Relaxed structures: P-3m1 Ta2C(0001) on P42/nmc HgI2(001)

12 cells of Ta2C(0001) on 5 of HgI2(001), with [11-20] along [110]; the film is strained by +0.3% and −3.5% in the plane and +1.2% along its normal. The learned potential PET-MAD placed the film on the substrate, for up to three pairs of terminations. DFT then relaxed up to 6 Å on each side of the interface, with the rest of the substrate held and the rest of the film rigid, and the same atoms of each slab alone.

The interface (36 C, 20 Hg, 40 I and 72 Ta atoms), relaxed in r2SCAN+rVV10:
168
Lattice="4.4026 4.4026 0 -13.2078 8.8052 0 0 0 51.2" pbc="T T F"
I -6.59 4.402 6.892
I -2.187 4.402 6.892
I 2.215 4.402 6.892
I -10.993 8.805 6.892
I -6.59 8.805 6.892
Hg -4.388 4.395 8.664
Hg 0.015 4.395 8.664
Hg -13.193 8.798 8.664
Hg -8.79 8.798 8.664
Hg -4.388 8.798 8.664
I 0.012 2.2 10.429
I -8.793 6.602 10.429
I -4.391 6.602 10.429
I 0.012 6.602 10.429
I -8.793 11.005 10.429
I -6.604 4.403 13.076
I -2.201 4.403 13.076
I 2.201 4.403 13.076
I -11.006 8.805 13.076
I -6.604 8.805 13.076
Hg -2.201 2.201 14.846
Hg 2.201 2.201 14.846
Hg -6.604 6.604 14.846
Hg -2.201 6.604 14.846
Hg -6.604 11.007 14.846
I 0 2.201 16.616
I -8.805 6.604 16.616
I -4.403 6.604 16.616
I 0 6.604 16.616
I -8.805 11.007 16.616
I -6.604 4.403 19.362
I -2.201 4.403 19.362
I 2.201 4.403 19.362
I -11.006 8.805 19.362
I -6.604 8.805 19.362
Hg 0 0 21.132
Hg -4.403 4.403 21.132
Hg 0 4.403 21.132
Hg -8.805 8.805 21.132
Hg -4.403 8.805 21.132
I 0 2.201 22.902
I -8.805 6.604 22.902
I -4.403 6.604 22.902
I 0 6.604 22.902
I -8.805 11.007 22.902
I -7.372 8.787 25.815
Hg -6.076 6.492 25.985
Hg -10.917 10.722 25.981
Hg 2.715 4.491 26.113
I -11.381 8.071 26.103
I -4.197 4.612 26.183
Hg -1.132 2.637 26.289
I -0.474 5.253 26.551
I -3.66 8.813 27.072
I 0.617 2.627 29.521
I -9.022 7.653 29.537
Hg -2.534 7.976 29.492
I -8.803 12.008 29.508
I -3.593 2.672 29.554
I -5.609 6.754 29.569
Ta 2.523 2.903 31.749
Ta 0.356 0.717 31.75
Ta -3.291 4.393 31.838
Ta -6.24 5.118 31.831
Ta -1.124 6.569 31.769
Ta -4.067 7.299 31.846
Ta -7.013 8.032 31.759
Ta -4.824 10.257 31.831
Ta -0.397 3.67 31.883
Ta 1.819 5.847 31.857
Ta -9.949 8.787 31.889
Ta -7.73 10.982 31.851
C -7.498 6.352 33.048
C -0.88 1.949 33.073
C -3.818 2.691 33.065
C 1.312 4.143 33.083
C -1.622 4.893 33.104
C -4.556 5.612 33.091
C -10.43 7.079 33.085
C -2.347 7.815 33.061
C -5.297 8.542 33.062
C -8.239 9.285 33.08
C -11.173 10.031 33.078
C -8.965 12.213 33.051
Ta 0.813 2.443 34.346
Ta -5.055 3.915 34.331
Ta 3.024 4.643 34.318
Ta 0.084 5.387 34.345
Ta -2.855 6.122 34.341
Ta -5.799 6.853 34.338
Ta -8.722 7.573 34.346
Ta -11.664 8.317 34.33
Ta -3.586 9.054 34.318
Ta -6.523 9.768 34.328
Ta -9.469 10.525 34.333
Ta -2.115 3.181 34.354
Ta 0.293 0.765 36.789
Ta 2.494 2.966 36.789
Ta -0.441 3.7 36.789
Ta -3.376 4.433 36.789
Ta -6.311 5.167 36.789
Ta 1.76 5.901 36.789
Ta -1.175 6.635 36.789
Ta -4.11 7.368 36.789
Ta -7.045 8.102 36.789
Ta -9.98 8.836 36.789
Ta -4.844 10.304 36.789
Ta -7.779 11.037 36.789
C -0.932 1.99 38.063
C -3.867 2.724 38.063
C 1.269 4.191 38.063
C -1.666 4.925 38.063
C -4.601 5.659 38.063
C -7.536 6.393 38.063
C -10.471 7.126 38.063
C -2.4 7.86 38.063
C -5.335 8.594 38.063
C -8.27 9.328 38.063
C -11.205 10.061 38.063
C -9.003 12.263 38.063
Ta 0.779 2.482 39.337
Ta -2.156 3.216 39.337
Ta -5.091 3.95 39.337
Ta 2.98 4.684 39.337
Ta 0.045 5.417 39.337
Ta -2.89 6.151 39.337
Ta -5.825 6.885 39.337
Ta -8.76 7.619 39.337
Ta -11.695 8.352 39.337
Ta -3.624 9.086 39.337
Ta -6.559 9.82 39.337
Ta -9.494 10.554 39.337
Ta 0.263 0.793 41.763
Ta 2.464 2.994 41.763
Ta -0.471 3.728 41.763
Ta -3.406 4.462 41.763
Ta -6.341 5.195 41.763
Ta 1.73 5.929 41.763
Ta -1.205 6.663 41.763
Ta -4.14 7.396 41.763
Ta -7.075 8.13 41.763
Ta -10.01 8.864 41.763
Ta -4.874 10.332 41.763
Ta -7.809 11.065 41.763
C -0.964 2.021 43.041
C -3.899 2.755 43.041
C 1.237 4.222 43.041
C -1.698 4.956 43.041
C -4.633 5.69 43.041
C -7.568 6.423 43.041
C -10.503 7.157 43.041
C -2.432 7.891 43.041
C -5.367 8.625 43.041
C -8.302 9.358 43.041
C -11.237 10.092 43.041
C -9.035 12.293 43.041
Ta 0.748 2.512 44.33
Ta -2.187 3.246 44.33
Ta -5.122 3.979 44.33
Ta 2.949 4.713 44.33
Ta 0.014 5.447 44.33
Ta -2.921 6.181 44.33
Ta -5.856 6.914 44.33
Ta -8.791 7.648 44.33
Ta -11.726 8.382 44.33
Ta -3.654 9.116 44.33
Ta -6.589 9.849 44.33
Ta -9.524 10.583 44.33

The strained slab of P-3m1 Ta2C(0001) alone (36 C and 72 Ta atoms), relaxed in r2SCAN+rVV10:
108
Lattice="4.4026 4.4026 0 -13.2078 8.8052 0 0 0 25.6" pbc="T T F"
Ta 0.354 0.715 6.573
Ta 2.555 2.917 6.574
Ta -0.38 3.65 6.574
Ta -3.315 4.384 6.574
Ta -6.25 5.118 6.574
Ta 1.821 5.852 6.574
Ta -1.114 6.585 6.574
Ta -4.049 7.319 6.574
Ta -6.984 8.053 6.574
Ta -9.919 8.787 6.574
Ta -4.782 10.254 6.574
Ta -7.718 10.988 6.574
C -0.873 1.942 7.813
C -3.809 2.676 7.813
C 1.328 4.144 7.813
C -1.607 4.877 7.813
C -4.542 5.611 7.813
C -7.477 6.345 7.813
C -10.412 7.079 7.813
C -2.341 7.813 7.813
C -5.276 8.546 7.813
C -8.211 9.28 7.813
C -11.146 10.014 7.813
C -8.945 12.215 7.813
Ta 0.832 2.437 9.067
Ta -2.103 3.171 9.067
Ta -5.038 3.905 9.067
Ta 3.033 4.639 9.067
Ta 0.098 5.373 9.067
Ta -2.837 6.106 9.067
Ta -5.772 6.84 9.067
Ta -8.707 7.574 9.067
Ta -11.642 8.307 9.067
Ta -3.571 9.041 9.067
Ta -6.506 9.775 9.067
Ta -9.441 10.509 9.067
Ta 0.308 0.762 11.526
Ta 2.51 2.964 11.526
Ta -0.426 3.697 11.526
Ta -3.361 4.431 11.526
Ta -6.296 5.165 11.526
Ta 1.776 5.899 11.526
Ta -1.159 6.633 11.526
Ta -4.094 7.366 11.526
Ta -7.029 8.1 11.526
Ta -9.964 8.834 11.526
Ta -4.828 10.301 11.526
Ta -7.763 11.035 11.526
C -0.917 1.988 12.8
C -3.852 2.721 12.8
C 1.285 4.189 12.8
C -1.65 4.923 12.8
C -4.585 5.657 12.8
C -7.52 6.39 12.8
C -10.456 7.124 12.8
C -2.384 7.858 12.8
C -5.319 8.592 12.8
C -8.254 9.325 12.8
C -11.189 10.059 12.8
C -8.988 12.26 12.8
Ta 0.794 2.48 14.074
Ta -2.141 3.214 14.074
Ta -5.076 3.947 14.074
Ta 2.996 4.681 14.074
Ta 0.061 5.415 14.074
Ta -2.874 6.149 14.074
Ta -5.809 6.883 14.074
Ta -8.744 7.616 14.074
Ta -11.68 8.35 14.074
Ta -3.608 9.084 14.074
Ta -6.543 9.818 14.074
Ta -9.478 10.551 14.074
Ta 0.278 0.791 16.5
Ta 2.479 2.992 16.5
Ta -0.456 3.725 16.5
Ta -3.391 4.459 16.5
Ta -6.326 5.193 16.5
Ta 1.746 5.927 16.5
Ta -1.19 6.661 16.5
Ta -4.125 7.394 16.5
Ta -7.06 8.128 16.5
Ta -9.995 8.862 16.5
Ta -4.858 10.329 16.5
Ta -7.793 11.063 16.5
C -0.949 2.019 17.778
C -3.884 2.752 17.778
C 1.253 4.22 17.778
C -1.682 4.954 17.778
C -4.617 5.687 17.778
C -7.552 6.421 17.778
C -10.487 7.155 17.778
C -2.416 7.889 17.778
C -5.351 8.623 17.778
C -8.286 9.356 17.778
C -11.221 10.09 17.778
C -9.02 12.291 17.778
Ta 0.764 2.51 19.067
Ta -2.171 3.243 19.067
Ta -5.106 3.977 19.067
Ta 2.965 4.711 19.067
Ta 0.03 5.445 19.067
Ta -2.905 6.178 19.067
Ta -5.84 6.912 19.067
Ta -8.775 7.646 19.067
Ta -11.71 8.38 19.067
Ta -3.639 9.114 19.067
Ta -6.574 9.847 19.067
Ta -9.509 10.581 19.067
